Relaxed structures: amorphous Ba2Y2O5 on 4H-SiC

The learned potential PET-MAD made the insulator by melting and quenching. DFT then relaxed each cell, the stacks only partly.

A periodic stack with two interfaces, and hydrogen caps where the channel is cut (Ba20C120H24O62Si120Y20), relaxed in r2SCAN:
366
Lattice="9.2284 5.328 0 -9.2284 5.328 0 0 0 49.259" pbc="T T T"
Si -3.072 5.346 0.015
Si -4.566 8.009 0.016
C 0.01 1.759 0.546
C 3.075 7.104 0.547
Si -1.534 7.973 0.469
C -3.078 1.787 0.598
C 3.106 1.805 0.632
C -1.549 4.426 0.637
C 1.537 4.449 0.588
C 7.685 4.442 0.643
C -4.619 4.458 0.592
C 4.615 4.457 0.626
C 0.016 7.08 0.606
C 1.554 9.744 0.579
C -3.076 7.099 0.713
Si -3.082 1.782 2.486
Si 0.007 1.774 2.467
Si 3.078 1.783 2.498
Si -7.678 4.435 2.473
Si -4.616 4.436 2.481
Si -1.54 4.427 2.504
Si 1.54 4.436 2.483
Si 4.605 4.448 2.502
Si 0.015 7.094 2.545
Si 3.079 7.107 2.464
Si 7.688 4.451 2.559
Si -3.087 7.097 2.587
C -1.538 0.888 3.142
C 1.538 0.888 3.142
C -6.152 3.552 3.142
C -3.076 3.552 3.142
C 0 3.552 3.142
C 3.076 3.552 3.142
C 6.152 3.552 3.142
C -4.614 6.216 3.142
C -1.538 6.216 3.142
C 1.538 6.216 3.142
C 4.614 6.216 3.142
C 0 8.88 3.142
Si -1.538 0.888 5.036
Si 1.538 0.888 5.036
Si -6.152 3.552 5.036
Si -3.076 3.552 5.036
Si 0 3.552 5.036
Si 3.076 3.552 5.036
Si 6.152 3.552 5.036
Si -4.614 6.216 5.036
Si -1.538 6.216 5.036
Si 1.538 6.216 5.036
Si 4.614 6.216 5.036
Si 0 8.88 5.036
C -3.076 1.776 5.666
C 0 1.776 5.666
C 3.076 1.776 5.666
C -7.69 4.44 5.666
C -4.614 4.44 5.666
C -1.538 4.44 5.666
C 1.538 4.44 5.666
C 4.614 4.44 5.666
C 7.69 4.44 5.666
C -3.076 7.104 5.666
C 0 7.104 5.666
C 3.076 7.104 5.666
Si -3.076 1.776 7.554
Si 0 1.776 7.554
Si 3.076 1.776 7.554
Si -7.69 4.44 7.554
Si -4.614 4.44 7.554
Si -1.538 4.44 7.554
Si 1.538 4.44 7.554
Si 4.614 4.44 7.554
Si 7.69 4.44 7.554
Si -3.076 7.104 7.554
Si 0 7.104 7.554
Si 3.076 7.104 7.554
C 0 0 8.178
C -4.614 2.664 8.178
C -1.538 2.664 8.178
C 1.538 2.664 8.178
C 4.614 2.664 8.178
C -6.152 5.328 8.178
C -3.076 5.328 8.178
C 0 5.328 8.178
C 3.076 5.328 8.178
C 6.152 5.328 8.178
C -1.538 7.992 8.178
C 1.538 7.992 8.178
Si 0 0 10.071
Si -4.614 2.664 10.071
Si -1.538 2.664 10.071
Si 1.538 2.664 10.071
Si 4.614 2.664 10.071
Si -6.152 5.328 10.071
Si -3.076 5.328 10.071
Si 0 5.328 10.071
Si 3.076 5.328 10.071
Si 6.152 5.328 10.071
Si -1.538 7.992 10.071
Si 1.538 7.992 10.071
C -3.076 1.776 10.702
C 0 1.776 10.702
C 3.076 1.776 10.702
C -7.69 4.44 10.702
C -4.614 4.44 10.702
C -1.538 4.44 10.702
C 1.538 4.44 10.702
C 4.614 4.44 10.702
C 7.69 4.44 10.702
C -3.076 7.104 10.702
C 0 7.104 10.702
C 3.076 7.104 10.702
H -3.076 1.776 11.772
H 0 1.776 11.772
H 3.076 1.776 11.772
H -7.69 4.44 11.772
H -4.614 4.44 11.772
H -1.538 4.44 11.772
H 1.538 4.44 11.772
H 4.614 4.44 11.772
H 7.69 4.44 11.772
H -3.076 7.104 11.772
H 0 7.104 11.772
H 3.076 7.104 11.772
H -3.076 1.776 15.632
H 0 1.776 15.632
H 3.076 1.776 15.632
H -7.69 4.44 15.632
H -4.614 4.44 15.632
H -1.538 4.44 15.632
H 1.538 4.44 15.632
H 4.614 4.44 15.632
H 7.69 4.44 15.632
H -3.076 7.104 15.632
H 0 7.104 15.632
H 3.076 7.104 15.632
C -3.076 1.776 16.702
C 0 1.776 16.702
C 3.076 1.776 16.702
C -7.69 4.44 16.702
C -4.614 4.44 16.702
C -1.538 4.44 16.702
C 1.538 4.44 16.702
C 4.614 4.44 16.702
C 7.69 4.44 16.702
C -3.076 7.104 16.702
C 0 7.104 16.702
C 3.076 7.104 16.702
Si 0 0 17.333
Si -4.614 2.664 17.333
Si -1.538 2.664 17.333
Si 1.538 2.664 17.333
Si 4.614 2.664 17.333
Si -6.152 5.328 17.333
Si -3.076 5.328 17.333
Si 0 5.328 17.333
Si 3.076 5.328 17.333
Si 6.152 5.328 17.333
Si -1.538 7.992 17.333
Si 1.538 7.992 17.333
C 0 0 19.227
C -4.614 2.664 19.227
C -1.538 2.664 19.227
C 1.538 2.664 19.227
C 4.614 2.664 19.227
C -6.152 5.328 19.227
C -3.076 5.328 19.227
C 0 5.328 19.227
C 3.076 5.328 19.227
C 6.152 5.328 19.227
C -1.538 7.992 19.227
C 1.538 7.992 19.227
Si -3.076 1.776 19.85
Si 0 1.776 19.85
Si 3.076 1.776 19.85
Si -7.69 4.44 19.85
Si -4.614 4.44 19.85
Si -1.538 4.44 19.85
Si 1.538 4.44 19.85
Si 4.614 4.44 19.85
Si 7.69 4.44 19.85
Si -3.076 7.104 19.85
Si 0 7.104 19.85
Si 3.076 7.104 19.85
C -3.076 1.776 21.738
C 0 1.776 21.738
C 3.076 1.776 21.738
C -7.69 4.44 21.738
C -4.614 4.44 21.738
C -1.538 4.44 21.738
C 1.538 4.44 21.738
C 4.614 4.44 21.738
C 7.69 4.44 21.738
C -3.076 7.104 21.738
C 0 7.104 21.738
C 3.076 7.104 21.738
Si -1.538 0.888 22.368
Si 1.538 0.888 22.368
Si -6.152 3.552 22.368
Si -3.076 3.552 22.368
Si 0 3.552 22.368
Si 3.076 3.552 22.368
Si 6.152 3.552 22.368
Si -4.614 6.216 22.368
Si -1.538 6.216 22.368
Si 1.538 6.216 22.368
Si 4.614 6.216 22.368
Si 0 8.88 22.368
C -1.538 0.888 24.262
C 1.538 0.888 24.262
C -6.152 3.552 24.262
C -3.076 3.552 24.262
C 0 3.552 24.262
C 3.076 3.552 24.262
C 6.152 3.552 24.262
C -4.614 6.216 24.262
C -1.538 6.216 24.262
C 1.538 6.216 24.262
C 4.614 6.216 24.262
C 0 8.88 24.262
Si -0.002 1.767 24.794
Si -1.549 4.458 24.848
Si 1.546 4.455 24.821
Si 4.622 4.431 24.906
Si -6.135 7.102 24.854
Si -3.072 7.109 24.948
Si 3.077 7.115 24.95
Si 6.138 7.099 24.873
Si -1.539 9.749 24.933
Si 1.528 9.753 24.928
Si -4.628 4.442 24.951
Si -0.004 7.099 24.958
C -0.01 1.789 26.727
C -1.563 4.464 26.738
C 1.546 4.453 26.684
C 4.606 4.421 26.764
C 7.681 4.437 26.826
C -6.146 7.104 26.763
C -3.07 7.107 26.847
C 6.136 7.092 26.834
C 1.492 9.769 26.808
Si 1.554 2.686 26.936
C -4.643 4.463 26.861
C -0.012 7.062 26.884
C 3.078 7.117 26.86
Si -1.564 2.699 26.984
Si 0.015 5.235 27.443
Si 3.086 5.306 27.415
Si -0.032 0.02 27.459
Si -6.232 5.341 27.482
Si -3.086 5.337 27.518
Si 6.112 5.271 27.46
Si -4.604 7.993 27.487
Si 1.511 7.995 27.535
Si -4.625 2.701 27.556
Si -1.539 7.995 27.57
O -0.12 0.367 29.042
O 0.081 4.748 28.974
O 2.935 5.093 28.98
O -2.898 5.245 29.111
O 5.994 5.279 29.066
O -6.431 5.559 29.053
O -4.669 7.936 29.097
O -4.468 2.703 29.169
O -1.53 8.099 29.208
O 1.45 8.09 29.151
Ba 2.032 3.097 30.23
Ba -2.07 1.727 30.29
Y 0.301 9.457 30.649
Y 5.826 3.585 30.696
Ba -4.846 5.151 30.776
Ba -0.945 5.987 30.804
Ba 3.165 6.737 30.789
O 7.588 4.873 31.446
O 3.929 4.226 31.764
O 0.262 3.907 32
O -7.571 5.23 32.095
O -3.665 7.147 32.124
O 0.905 7.701 32.08
O 3.903 7.956 33.09
Ba -0.046 1.838 33.391
Y 2.061 8.936 33.484
Y 3.981 3.079 33.678
Ba 1.289 5.453 33.877
Ba -2.698 5.546 34.127
O -2.24 2.871 34.204
O 1.948 2.909 34.646
Y 5.277 6.886 34.657
O 4.104 4.847 34.963
O -0.679 6.382 35.05
O -4.223 7.357 35.33
O 2.042 9.078 35.657
O 6.79 5.633 35.903
O 4.684 7.916 36.43
Y 5.641 3.837 36.495
Y 2.256 3.56 36.784
Ba -1.676 2.711 36.862
Ba -4.93 5.217 36.867
Ba -0.031 10.198 36.905
O 1.382 5.528 37.083
Y -0.82 6.575 37.214
Y 2.585 7.443 37.168
O -2.442 5.059 37.371
O -1.955 8.392 37.67
O 1.061 2.181 37.934
O 4.037 3.711 38.019
O 0.768 8.136 38.207
O 8.241 5.387 39.225
O 3.37 7.379 39.253
O -1.816 2.835 39.487
O -4.794 5.182 39.462
Y -2.612 4.797 39.724
Ba 5.72 6.16 39.7
O -1.131 6.36 39.655
Y -1.076 8.629 39.868
Y 0.114 1.755 40.011
Ba 1.303 5.922 39.977
Ba 3.574 2.267 40.147
Y -6.359 3.891 40.386
O -7.432 5.778 40.709
O 1.44 3.587 41.119
O 0.729 8.413 41.201
O -2.567 9.113 41.573
O -2.59 4.591 41.984
O -0.526 1.131 42.243
O 5.295 6.643 42.184
O -6.058 4.005 42.594
Y 0.91 10.04 42.566
Ba -0.199 3.606 43.018
Ba 3.361 5.203 43.127
Y -3.957 3.362 43.16
Y 6.938 5.455 43.163
Ba -2.439 6.777 43.26
O -0.524 9.815 44.307
O -2.596 2.028 44.688
O -3.696 4.858 44.739
O 1.819 4.003 44.9
O 5.182 4.422 44.868
O -0.718 5.841 44.92
O 3.165 6.807 45.021
Ba -6.231 4.005 45.843
Ba -0.019 1.508 46.029
Y 1.269 5.959 46.071
Y 5.109 6.421 46.111
Y -2.096 4.512 46.214
Y 3.393 3.362 46.352
Ba -1.74 8.693 46.474
O -4.602 2.712 47.54
O 3.133 5.236 47.516
O 1.405 7.799 47.499
O 1.685 2.722 47.581
O -1.591 2.752 47.559
O -0.129 5.276 47.602
O 6.221 5.313 47.625
O -6.226 5.54 47.603
O -0.114 10.384 47.61
O -3.018 5.595 47.689
O -4.312 8.061 47.678
Si 1.537 7.977 49.125
Si -4.611 2.695 49.175
Si -1.548 2.669 49.192
Si 1.576 2.666 49.205
Si -0.035 5.279 49.222
Si 3.085 5.32 49.192
Si 6.139 5.345 49.245
Si -6.151 5.381 49.191
Si 0.024 10.606 49.207

A periodic stack with two interfaces, and hydrogen caps where the channel is cut (Ba20C120H24O62Si120Y20), relaxed in r2SCAN:
366
Lattice="9.2284 5.328 0 -9.2284 5.328 0 0 0 50.1677" pbc="T T T"
Si -4.611 7.952 0.051
Si -4.625 2.689 0.437
Si -1.515 2.671 0.394
C 0.015 1.762 0.582
C 1.539 4.431 0.579
C 4.606 4.428 0.646
C 7.65 4.439 0.578
C -1.51 4.451 0.614
C -6.172 7.066 0.596
C -3.061 7.056 0.613
C -0.015 7.119 0.587
C 3.064 7.092 0.57
C 1.496 9.779 0.579
C -3.074 1.785 0.696
C -4.607 4.455 0.67
Si 0.017 1.77 2.524
Si 3.066 1.769 2.475
Si 1.545 4.434 2.468
Si 4.613 4.428 2.505
Si -1.527 4.454 2.539
Si -3.068 7.096 2.488
Si -0.005 7.114 2.47
Si 3.062 7.098 2.529
Si -1.544 9.753 2.47
Si 1.518 9.771 2.464
Si -4.617 4.458 2.557
Si 6.155 7.097 2.611
C -1.538 0.888 3.142
C 1.538 0.888 3.142
C -6.152 3.552 3.142
C -3.076 3.552 3.142
C 0 3.552 3.142
C 3.076 3.552 3.142
C 6.152 3.552 3.142
C -4.614 6.216 3.142
C -1.538 6.216 3.142
C 1.538 6.216 3.142
C 4.614 6.216 3.142
C 0 8.88 3.142
Si -1.538 0.888 5.036
Si 1.538 0.888 5.036
Si -6.152 3.552 5.036
Si -3.076 3.552 5.036
Si 0 3.552 5.036
Si 3.076 3.552 5.036
Si 6.152 3.552 5.036
Si -4.614 6.216 5.036
Si -1.538 6.216 5.036
Si 1.538 6.216 5.036
Si 4.614 6.216 5.036
Si 0 8.88 5.036
C -3.076 1.776 5.666
C 0 1.776 5.666
C 3.076 1.776 5.666
C -7.69 4.44 5.666
C -4.614 4.44 5.666
C -1.538 4.44 5.666
C 1.538 4.44 5.666
C 4.614 4.44 5.666
C 7.69 4.44 5.666
C -3.076 7.104 5.666
C 0 7.104 5.666
C 3.076 7.104 5.666
Si -3.076 1.776 7.554
Si 0 1.776 7.554
Si 3.076 1.776 7.554
Si -7.69 4.44 7.554
Si -4.614 4.44 7.554
Si -1.538 4.44 7.554
Si 1.538 4.44 7.554
Si 4.614 4.44 7.554
Si 7.69 4.44 7.554
Si -3.076 7.104 7.554
Si 0 7.104 7.554
Si 3.076 7.104 7.554
C 0 0 8.178
C -4.614 2.664 8.178
C -1.538 2.664 8.178
C 1.538 2.664 8.178
C 4.614 2.664 8.178
C -6.152 5.328 8.178
C -3.076 5.328 8.178
C 0 5.328 8.178
C 3.076 5.328 8.178
C 6.152 5.328 8.178
C -1.538 7.992 8.178
C 1.538 7.992 8.178
Si 0 0 10.071
Si -4.614 2.664 10.071
Si -1.538 2.664 10.071
Si 1.538 2.664 10.071
Si 4.614 2.664 10.071
Si -6.152 5.328 10.071
Si -3.076 5.328 10.071
Si 0 5.328 10.071
Si 3.076 5.328 10.071
Si 6.152 5.328 10.071
Si -1.538 7.992 10.071
Si 1.538 7.992 10.071
C -3.076 1.776 10.702
C 0 1.776 10.702
C 3.076 1.776 10.702
C -7.69 4.44 10.702
C -4.614 4.44 10.702
C -1.538 4.44 10.702
C 1.538 4.44 10.702
C 4.614 4.44 10.702
C 7.69 4.44 10.702
C -3.076 7.104 10.702
C 0 7.104 10.702
C 3.076 7.104 10.702
H -3.076 1.776 11.772
H 0 1.776 11.772
H 3.076 1.776 11.772
H -7.69 4.44 11.772
H -4.614 4.44 11.772
H -1.538 4.44 11.772
H 1.538 4.44 11.772
H 4.614 4.44 11.772
H 7.69 4.44 11.772
H -3.076 7.104 11.772
H 0 7.104 11.772
H 3.076 7.104 11.772
H -3.076 1.776 15.632
H 0 1.776 15.632
H 3.076 1.776 15.632
H -7.69 4.44 15.632
H -4.614 4.44 15.632
H -1.538 4.44 15.632
H 1.538 4.44 15.632
H 4.614 4.44 15.632
H 7.69 4.44 15.632
H -3.076 7.104 15.632
H 0 7.104 15.632
H 3.076 7.104 15.632
C -3.076 1.776 16.702
C 0 1.776 16.702
C 3.076 1.776 16.702
C -7.69 4.44 16.702
C -4.614 4.44 16.702
C -1.538 4.44 16.702
C 1.538 4.44 16.702
C 4.614 4.44 16.702
C 7.69 4.44 16.702
C -3.076 7.104 16.702
C 0 7.104 16.702
C 3.076 7.104 16.702
Si 0 0 17.333
Si -4.614 2.664 17.333
Si -1.538 2.664 17.333
Si 1.538 2.664 17.333
Si 4.614 2.664 17.333
Si -6.152 5.328 17.333
Si -3.076 5.328 17.333
Si 0 5.328 17.333
Si 3.076 5.328 17.333
Si 6.152 5.328 17.333
Si -1.538 7.992 17.333
Si 1.538 7.992 17.333
C 0 0 19.227
C -4.614 2.664 19.227
C -1.538 2.664 19.227
C 1.538 2.664 19.227
C 4.614 2.664 19.227
C -6.152 5.328 19.227
C -3.076 5.328 19.227
C 0 5.328 19.227
C 3.076 5.328 19.227
C 6.152 5.328 19.227
C -1.538 7.992 19.227
C 1.538 7.992 19.227
Si -3.076 1.776 19.85
Si 0 1.776 19.85
Si 3.076 1.776 19.85
Si -7.69 4.44 19.85
Si -4.614 4.44 19.85
Si -1.538 4.44 19.85
Si 1.538 4.44 19.85
Si 4.614 4.44 19.85
Si 7.69 4.44 19.85
Si -3.076 7.104 19.85
Si 0 7.104 19.85
Si 3.076 7.104 19.85
C -3.076 1.776 21.738
C 0 1.776 21.738
C 3.076 1.776 21.738
C -7.69 4.44 21.738
C -4.614 4.44 21.738
C -1.538 4.44 21.738
C 1.538 4.44 21.738
C 4.614 4.44 21.738
C 7.69 4.44 21.738
C -3.076 7.104 21.738
C 0 7.104 21.738
C 3.076 7.104 21.738
Si -1.538 0.888 22.369
Si 1.538 0.888 22.369
Si -6.152 3.552 22.369
Si -3.076 3.552 22.369
Si 0 3.552 22.369
Si 3.076 3.552 22.369
Si 6.152 3.552 22.369
Si -4.614 6.216 22.369
Si -1.538 6.216 22.369
Si 1.538 6.216 22.369
Si 4.614 6.216 22.369
Si 0 8.88 22.369
C -1.538 0.888 24.262
C 1.538 0.888 24.262
C -6.152 3.552 24.262
C -3.076 3.552 24.262
C 0 3.552 24.262
C 3.076 3.552 24.262
C 6.152 3.552 24.262
C -4.614 6.216 24.262
C -1.538 6.216 24.262
C 1.538 6.216 24.262
C 4.614 6.216 24.262
C 0 8.88 24.262
Si 7.696 4.454 24.826
Si -3.096 7.099 24.832
Si -0.001 1.771 24.915
Si 3.071 1.788 24.916
Si -7.675 4.439 24.934
Si -4.611 4.439 24.93
Si -1.539 4.428 24.907
Si 1.541 4.435 24.912
Si 4.608 4.442 24.893
Si 0.018 7.096 24.851
Si 3.079 7.111 24.926
Si 6.148 7.105 24.915
C -3.1 7.113 26.732
C -1.511 9.768 26.722
C -0.023 1.753 26.808
C 3.072 1.817 26.797
C -7.66 4.431 26.841
C -1.538 4.433 26.787
C 1.548 4.446 26.802
C 4.628 4.444 26.755
C -4.6 4.466 26.832
C 0.017 7.093 26.796
C 3.077 7.113 26.823
C 6.155 7.094 26.806
Si -1.545 7.98 26.874
Si 1.494 2.665 27.427
Si -0.003 5.293 27.427
Si 3.114 5.326 27.427
Si 6.168 5.293 27.386
Si -3.051 5.36 27.444
Si -4.603 2.681 27.459
Si -1.554 2.663 27.46
Si 4.619 2.703 27.457
Si -6.132 5.39 27.48
Si 1.558 7.988 27.536
Si 0.028 10.623 27.45
O 6.313 5.121 28.982
O -0.01 5.339 29.047
O -2.898 5.617 29.027
O -4.567 2.656 29.09
O -1.563 2.723 29.111
O 1.323 2.655 29.066
O 3.233 5.304 29.06
O -6.128 5.594 29.078
O -4.511 8.043 29.067
O -0.109 10.462 29.063
O 1.406 7.852 29.161
Ba -1.23 8.203 29.956
Y 2.977 2.314 30.334
Y 5.055 6.248 30.301
Y -0.357 1.443 30.521
Y -1.706 4.601 30.475
Y 1.673 5.71 30.575
Ba -6.069 3.996 30.919
O 1.602 1.021 31.576
O -0.388 6.215 31.561
O 3.335 6.808 31.583
O 2.521 3.968 31.742
O 6.849 6.176 31.761
O -3.44 4.34 31.933
O -0.657 3.162 31.962
Y -2.564 2.774 33.063
Ba 1.197 2.257 33.662
Y -0.445 5.674 33.721
Ba 3.544 5.531 33.826
Ba 7.127 4.698 34.246
Ba -3.733 6.502 34.499
O -1.355 7.435 34.485
O -1.69 4.112 34.622
O 5.732 7.038 34.785
O 4.763 3.529 34.888
O 0.226 0.134 34.999
O 1.269 5.679 34.983
Ba 0.733 8.4 36.041
Y -2.908 3.173 36.374
O -3.646 5.269 36.602
Ba 3.751 3.934 37.284
Ba 0.373 0.948 37.457
Ba -0.273 5.199 37.494
O -1.167 2.869 37.584
O 2.85 1.656 37.846
Y -5.173 5.029 38.125
O -0.611 8.9 38.14
O 2.304 9.053 38.091
O -4.147 2.997 38.169
O 1.937 5.593 38.753
Y 3.432 7.182 39.096
O 4.544 3.431 39.548
Ba -2.493 7.418 39.819
Y 0.762 9.248 39.771
O -0.991 5.164 39.975
Y 2.899 1.995 40.102
Ba -2.232 2.637 40.123
O 0.979 0.776 40.187
O -4.948 5.657 40.22
O 4.958 6.466 40.419
O 2.253 7.835 40.739
Y 0.781 6.012 40.853
O -0.379 7.895 41.121
Y 4.667 4.596 41.456
O 2.729 3.483 41.791
Ba -5.715 4.118 42.317
O -3.188 8.361 42.298
O -1.674 0.999 42.543
Ba 0.616 2.246 42.879
O 0.476 5.34 42.907
O -3.335 3.705 43.244
Ba -0.931 9.333 43.249
Ba -1.951 5.787 43.32
O 4.228 5.756 43.438
O -7.114 5.78 43.566
Y 6.042 6.98 43.841
Ba -5.161 7.659 43.968
Y 2.201 5.475 44.194
O 2.047 3.633 45.272
O 1.99 6.945 45.739
O -2.283 1.477 45.82
O -1.578 6.03 45.889
O -0.441 9.126 45.855
O 5.472 3.654 46.203
O -5.286 6.692 46.23
Ba -7.531 5.475 46.557
Ba -0.956 3.665 46.932
Y 7.169 4.858 46.937
Y 0.088 7.268 46.888
Y 3.319 3.444 47.112
Y -3.341 6.829 47.112
Ba 3.835 7.466 47.362
O 1.558 2.641 48.417
O 8.998 5.437 48.438
O -1.641 8.009 48.422
O -6.015 4.961 48.521
O -3.01 5.051 48.509
O 3.134 5.268 48.478
O -0.016 5.416 48.468
O 1.53 7.973 48.471
O 5.979 5.714 48.595
O -4.565 7.922 48.631
Si 1.563 2.659 50.037
Si 9.165 5.317 50.032
Si -6.167 5.271 50.069
Si -3.067 5.279 50.102
Si 3.087 5.27 50.092
Si 6.104 5.334 50.143
Si 0.042 5.364 50.068
Si -1.572 7.988 50.062
Si 1.492 8.025 50.08
